Relaxed structures: P41212 TeO2(101) on P42/m PdS(001)

2 cells of TeO2(101) on 2 of PdS(001), with [010] along [110]; the film is strained by +1.6% and −4.5% in the plane and +1.6% along its normal. The learned potential PET-MAD placed the film on the substrate, for up to three pairs of terminations. DFT then relaxed up to 6 Å on each side of the interface, with the rest of the substrate held and the rest of the film rigid, and the same atoms of each slab alone.

The interface (80 O, 56 Pd, 56 S and 40 Te atoms), relaxed in r2SCAN+rVV10:
232
Lattice="6.4478 6.4478 0 -6.4478 6.4478 0 0 0 56" pbc="T T F"
Pd -2.421 5.807 6.546
Pd 3.247 3.256 6.906
Pd -3.042 3.174 6.961
S -0.838 4.191 6.969
S 2.305 5.372 7.136
S 4.331 7.507 7.236
S -4.455 5.189 7.263
Pd 0.211 6.353 7.297
Pd -0.005 0.051 7.364
S -1.879 7.766 7.416
S 1.319 1.99 7.523
S 1.331 8.425 7.528
S -1.201 10.928 7.521
Pd 0.001 3.245 8.961
Pd 0.03 9.654 9.044
Pd -3.1 4.891 9.141
Pd 3.51 4.945 9.106
Pd 3.013 7.947 9.137
Pd -3.446 8.016 9.162
S -1.254 4.435 10.534
S 1.186 2.03 10.586
S 1.229 8.422 10.612
S -1.199 10.885 10.605
Pd -0.014 6.425 10.744
Pd -6.44 6.451 10.769
S -4.461 5.212 10.929
S 1.987 5.209 10.883
S -1.981 7.683 10.921
S 4.48 7.674 10.918
Pd -1.661 3.022 12.408
Pd 1.661 3.426 12.408
Pd -3.224 6.448 12.408
Pd 3.224 6.448 12.408
Pd -1.661 9.47 12.408
Pd 1.661 9.874 12.408
S -4.464 5.201 13.923
S 1.984 5.201 13.923
S -1.984 7.695 13.923
S 4.464 7.695 13.923
Pd 0 0 14.062
Pd 0 6.448 14.062
S 1.247 1.984 14.201
S -1.247 4.464 14.201
S 1.247 8.431 14.201
S -1.247 10.912 14.201
Pd 0 3.224 15.716
Pd -3.022 4.787 15.716
Pd 3.426 4.787 15.716
Pd -3.426 8.108 15.716
Pd 3.022 8.108 15.716
Pd 0 9.672 15.716
S 1.247 1.984 17.231
S -1.247 4.464 17.231
S 1.247 8.431 17.231
S -1.247 10.912 17.231
Pd 0 0 17.37
Pd 0 6.448 17.37
S -4.464 5.201 17.509
S 1.984 5.201 17.509
S -1.984 7.695 17.509
S 4.464 7.695 17.509
Pd -1.661 3.022 19.024
Pd 1.661 3.426 19.024
Pd -3.224 6.448 19.024
Pd 3.224 6.448 19.024
Pd -1.661 9.47 19.024
Pd 1.661 9.874 19.024
S -4.464 5.201 20.539
S 1.984 5.201 20.539
S -1.984 7.695 20.539
S 4.464 7.695 20.539
Pd 0 0 20.678
Pd 0 6.448 20.678
S 1.247 1.984 20.817
S -1.247 4.464 20.817
S 1.247 8.431 20.817
S -1.247 10.912 20.817
Pd 0 3.224 22.331
Pd -3.022 4.787 22.331
Pd 3.426 4.787 22.331
Pd -3.426 8.108 22.331
Pd 3.022 8.108 22.331
Pd 0 9.672 22.331
S 1.239 1.962 23.831
S -1.24 4.512 23.809
S 1.265 8.471 23.878
S -1.23 10.898 23.867
S 1.96 5.232 24.045
Pd -6.424 6.434 23.995
Pd -0.016 6.494 23.975
S 4.504 7.722 24.054
S -4.435 5.216 24.215
S -2.022 7.686 24.201
Pd 1.473 3.507 25.541
Pd 3.249 6.474 25.526
Pd -1.64 3.076 25.573
Pd -1.504 9.449 25.678
Pd 1.649 9.896 25.731
Pd -3.253 6.467 25.795
S 1.987 5.232 27.007
S 4.422 7.735 27.032
S -1.434 4.54 27.337
S -4.596 5.215 27.33
Pd 0.018 6.431 27.274
Pd 6.357 6.529 27.273
S -1.948 7.745 27.276
S 1.058 2.261 27.527
S 1.278 8.427 27.526
S -1.169 10.863 27.525
Pd 3.167 3.451 27.859
Pd 3.097 7.964 28.788
Pd -0.102 3.667 28.895
Te 0.641 10.466 30.024
O -3.128 8.891 30.114
O -0.011 12.229 30.116
Te -2.618 7.078 30.165
O -1.314 4.743 30.306
O 1.749 8.005 30.383
O 4.398 7.553 30.603
O 1.26 4.133 30.778
Te -0.192 1.204 31.02
Te 3.113 4.345 31.063
O -4.293 4.317 31.172
O -1.083 7.358 31.22
O -0.501 10.047 31.694
O -3.765 6.909 31.803
Te -0.452 4.707 31.951
Te 2.733 7.934 31.957
O -0.522 2.825 32.307
O 2.779 6.044 32.26
O -0.122 0.25 32.667
O 3.241 3.452 32.723
O -2.315 4.631 32.928
Te -4.037 5.37 32.924
Te -0.783 8.603 32.911
O 0.921 7.795 32.952
Te 1.848 2.671 34.203
Te 5.062 5.915 34.195
O 1.044 4.369 34.277
O 4.222 7.596 34.303
O -3.238 6.717 34.402
O -0.001 9.928 34.383
O -0.606 6.438 34.859
O 2.615 9.675 34.854
Te -1.972 3.057 35.2
Te 1.254 6.279 35.202
O -3.093 9.351 35.307
O 0.131 12.575 35.307
O 0.763 2.323 35.974
O 3.986 5.547 35.974
Te -2.311 6.655 36.051
Te 0.913 9.879 36.051
O -2.169 4.783 36.4
O 1.054 8.007 36.4
O -1.934 2.124 36.835
O 1.29 5.348 36.835
O -4.256 6.335 36.928
O -1.032 9.559 36.928
Te 0.522 0.773 37.064
Te 3.746 3.997 37.064
Te -0.018 4.527 38.327
Te 3.206 7.751 38.327
O -0.843 6.236 38.404
O 2.381 9.46 38.404
O 1.4 2.072 38.508
O 4.624 5.296 38.508
O -2.435 8.316 38.992
O 0.789 11.54 38.992
Te -3.785 4.897 39.319
Te -0.561 8.121 39.319
O 1.53 4.728 39.417
O 4.754 7.952 39.417
O -1.063 4.148 40.084
O 2.161 7.372 40.084
Te -4.136 8.481 40.161
Te -0.912 11.705 40.161
O -3.995 6.608 40.51
O -0.771 9.832 40.51
O -3.76 3.95 40.945
O -0.536 7.174 40.945
O 0.366 1.712 41.038
O 3.59 4.936 41.038
Te -1.303 2.599 41.174
Te 1.921 5.823 41.174
Te -1.843 6.352 42.437
Te 1.381 9.576 42.437
O -2.668 8.061 42.514
O 0.556 11.285 42.514
O -0.425 3.897 42.618
O 2.799 7.121 42.618
O 2.188 3.693 43.102
O 5.412 6.917 43.102
Te -5.61 6.722 43.429
Te -2.386 9.946 43.429
O -0.295 6.553 43.527
O 2.928 9.777 43.527
O -2.888 5.974 44.194
O 0.336 9.198 44.194
Te 0.486 3.858 44.271
Te 3.71 7.082 44.271
O 0.658 1.991 44.629
O 3.882 5.215 44.629
O -5.545 5.774 45.071
O -2.321 8.997 45.071
O -1.46 3.597 45.181
O 1.764 6.821 45.181
Te -3.13 4.439 45.3
Te 0.094 7.663 45.3
O 2.016 3.571 46.452
O 5.24 6.795 46.452
Te -3.736 8.293 46.493
Te -0.513 11.516 46.493
O -2.392 5.758 46.83
O 0.832 8.982 46.83
O 0.166 5.163 47.417
O 3.39 8.387 47.417
Te -1.188 2.166 47.696
Te 2.036 5.39 47.696
O -2.225 8.599 47.695
O 0.999 11.823 47.695
O 1.602 1.613 48.252
O 4.826 4.837 48.252
Te -1.589 5.621 48.551
Te 1.635 8.845 48.551
O -1.752 3.772 48.926
O 1.472 6.996 48.926
O -0.826 1.041 49.157
O 2.398 4.265 49.157
Te -5.289 6.526 49.27
Te -2.065 9.75 49.27
O -3.439 5.939 49.428
O -0.215 9.163 49.428

The strained slab of P41212 TeO2(101) alone (80 O and 40 Te atoms), relaxed in r2SCAN+rVV10:
120
Lattice="6.4478 6.4478 0 -6.4478 6.4478 0 0 0 33.6" pbc="T T F"
O -3.135 8.848 7.14
O 0.09 12.072 7.14
Te -2.53 7.015 7.291
Te 0.694 10.24 7.291
O -1.553 5.011 7.383
O 1.671 8.235 7.383
O 1.166 4.082 7.645
O 4.39 7.306 7.646
Te -0.215 1.025 8.011
Te 3.009 4.249 8.011
O -1.016 7.461 8.309
O 2.209 10.685 8.309
Te -0.443 4.65 8.842
O -3.696 6.824 8.836
Te 2.781 7.874 8.843
O -0.471 10.049 8.837
O -0.667 2.789 9.129
O 2.557 6.013 9.13
O -0.065 0.233 9.724
O 3.159 3.457 9.723
O -2.269 4.629 10.092
Te -3.982 5.34 10.062
O 0.955 7.854 10.093
Te -0.758 8.565 10.062
Te 1.834 2.714 11.255
O 1.005 4.397 11.328
Te 5.058 5.938 11.255
O 4.228 7.621 11.328
O -3.252 6.756 11.456
O -0.027 9.98 11.456
O -0.614 6.489 11.912
O 2.609 9.713 11.911
Te -1.972 3.084 12.244
Te 1.253 6.308 12.244
O -3.099 9.384 12.362
O 0.125 12.608 12.362
O 0.756 2.356 13.03
O 3.98 5.58 13.03
Te -2.317 6.689 13.107
Te 0.907 9.912 13.107
O -2.176 4.816 13.456
O 1.048 8.04 13.456
O -1.941 2.158 13.891
O 1.283 5.382 13.891
O -4.263 6.368 13.984
O -1.039 9.592 13.984
Te 0.515 0.807 14.119
Te 3.739 4.031 14.119
Te -0.024 4.56 15.382
Te 3.199 7.784 15.382
O -0.849 6.269 15.459
O 2.375 9.493 15.459
O 1.393 2.105 15.564
O 4.617 5.329 15.564
O -2.441 8.349 16.047
O 0.783 11.573 16.047
Te -3.791 4.93 16.374
Te -0.567 8.154 16.374
O 1.523 4.761 16.472
O 4.747 7.985 16.472
O -1.069 4.182 17.14
O 2.155 7.406 17.14
Te -4.143 8.514 17.217
Te -0.919 11.738 17.217
O -4.001 6.641 17.566
O -0.777 9.865 17.566
O -3.766 3.983 18.001
O -0.542 7.207 18.001
O 0.36 1.746 18.094
O 3.584 4.969 18.094
Te -1.31 2.632 18.229
Te 1.914 5.856 18.229
Te -1.85 6.385 19.492
Te 1.374 9.609 19.492
O -2.674 8.094 19.569
O 0.549 11.318 19.569
O -0.432 3.931 19.674
O 2.792 7.154 19.674
O 2.181 3.727 20.157
O 5.405 6.951 20.157
Te -5.616 6.755 20.484
Te -2.393 9.979 20.484
O -0.302 6.587 20.582
O 2.922 9.81 20.582
O -2.895 6.007 21.25
O 0.329 9.231 21.25
Te 0.48 3.892 21.327
Te 3.704 7.115 21.327
O 0.652 2.024 21.685
O 3.876 5.248 21.685
O -5.552 5.807 22.126
O -2.328 9.031 22.126
O -1.466 3.631 22.237
O 1.758 6.855 22.237
Te -3.136 4.472 22.355
Te 0.088 7.696 22.355
O 2.01 3.605 23.507
O 5.233 6.829 23.507
Te -3.743 8.326 23.549
Te -0.519 11.55 23.549
O -2.399 5.791 23.886
O 0.825 9.015 23.886
O 0.16 5.196 24.473
O 3.384 8.42 24.473
Te -1.194 2.2 24.752
Te 2.03 5.423 24.752
O -2.231 8.632 24.751
O 0.993 11.856 24.751
O 1.596 1.647 25.308
O 4.82 4.87 25.308
Te -1.595 5.654 25.606
Te 1.629 8.878 25.606
O -1.758 3.805 25.981
O 1.466 7.029 25.981
O -0.832 1.074 26.212
O 2.392 4.298 26.212
Te -5.295 6.56 26.326
Te -2.071 9.784 26.326
O -3.445 5.973 26.483
O -0.221 9.197 26.483
